Relaxed point defects in MgNbN2 (P63/mmc)

Each is one defect in a periodic cell, named by the atoms that it adds and removes. Nearby atoms may have rearranged, and its site needn't be the most stable one. Unless it was free, the lattice is the bulk crystal's, which may come from another functional.

One N vacancy (Mg24N47Nb24, net moment 1.9 μB), relaxed in r2SCAN:
95
Lattice="-9.0584 -5.2299 0 9.0584 -5.2299 0 0 0 10.5142" pbc="T T T"
Mg -6.033 -5.233 0.001
Mg 0 -5.223 0.001
Mg 6.033 -5.233 0.001
N -1.508 -9.587 1.333
N 1.508 -9.587 1.333
N -3.022 -6.972 1.334
N 0 -6.975 1.333
N 3.022 -6.972 1.334
N -4.53 -4.357 1.333
N -1.511 -4.359 1.333
N 1.511 -4.359 1.333
N 4.53 -4.357 1.333
N -3.018 -1.743 1.333
N 0 -1.746 1.334
N 3.018 -1.743 1.333
Nb 0 -8.716 2.634
Nb -4.53 -6.101 2.627
Nb -1.51 -6.099 2.622
Nb 1.51 -6.099 2.622
Nb 4.53 -6.101 2.627
Nb -6.037 -3.487 2.622
Nb -3.019 -3.487 2.628
Nb 0 -3.487 2.627
Nb 3.019 -3.487 2.628
Nb 6.037 -3.487 2.622
Nb -1.511 -0.873 2.622
Nb 1.511 -0.873 2.622
N -1.499 -9.582 3.931
N 1.499 -9.582 3.931
N -3.027 -6.969 3.918
N 0 -6.986 3.931
N 3.027 -6.969 3.918
N -4.533 -4.355 3.92
N -1.51 -4.364 3.92
N 1.51 -4.364 3.92
N 4.533 -4.355 3.92
N 0 -1.753 3.918
N -3.015 -1.741 3.92
N 3.015 -1.741 3.92
Mg -1.564 -7.814 5.225
Mg 1.564 -7.814 5.225
Mg 0 -0.062 5.225
Mg -6.046 -5.226 5.261
Mg -3.025 -5.223 5.262
Mg 0 -5.237 5.261
Mg 3.025 -5.223 5.262
Mg 6.046 -5.226 5.261
Mg -4.521 -2.614 5.262
Mg -1.513 -2.623 5.262
Mg 1.513 -2.623 5.262
Mg 4.521 -2.614 5.262
N -2.995 -8.71 6.588
N 2.995 -8.71 6.588
N -7.566 -6.083 6.588
N -4.521 -6.106 6.585
N -1.503 -6.126 6.588
N 1.503 -6.126 6.588
N 4.521 -6.106 6.585
N 7.566 -6.083 6.588
N -3.019 -3.487 6.595
N 0 -3.477 6.585
N 3.019 -3.487 6.595
Nb -6.032 -6.958 7.883
Nb -3.015 -6.976 7.882
Nb 3.015 -6.976 7.882
Nb 6.032 -6.958 7.883
Nb 0 -6.917 7.916
Nb -7.5 -4.386 7.916
Nb -4.539 -4.372 7.883
Nb -1.493 -4.36 7.883
Nb 1.493 -4.36 7.883
Nb 4.539 -4.372 7.883
Nb 7.5 -4.386 7.916
Nb 0 -1.738 7.882
N 0 -8.716 9.106
N -3.014 -8.714 9.187
N 3.014 -8.714 9.187
N -4.521 -6.106 9.179
N -1.509 -6.107 9.187
N 1.509 -6.107 9.187
N 4.521 -6.106 9.179
N -3.019 -3.487 9.169
N 0 -3.477 9.179
N 3.019 -3.487 9.169
N -1.505 -0.868 9.187
N 1.505 -0.868 9.187
Mg -1.513 -7.843 10.512
Mg 1.513 -7.843 10.512
Mg -3.022 -5.226 10.506
Mg 3.022 -5.226 10.506
Mg -4.525 -2.615 10.506
Mg -1.512 -2.619 10.506
Mg 1.512 -2.619 10.506
Mg 4.525 -2.615 10.506
Mg 0 -0.003 10.512
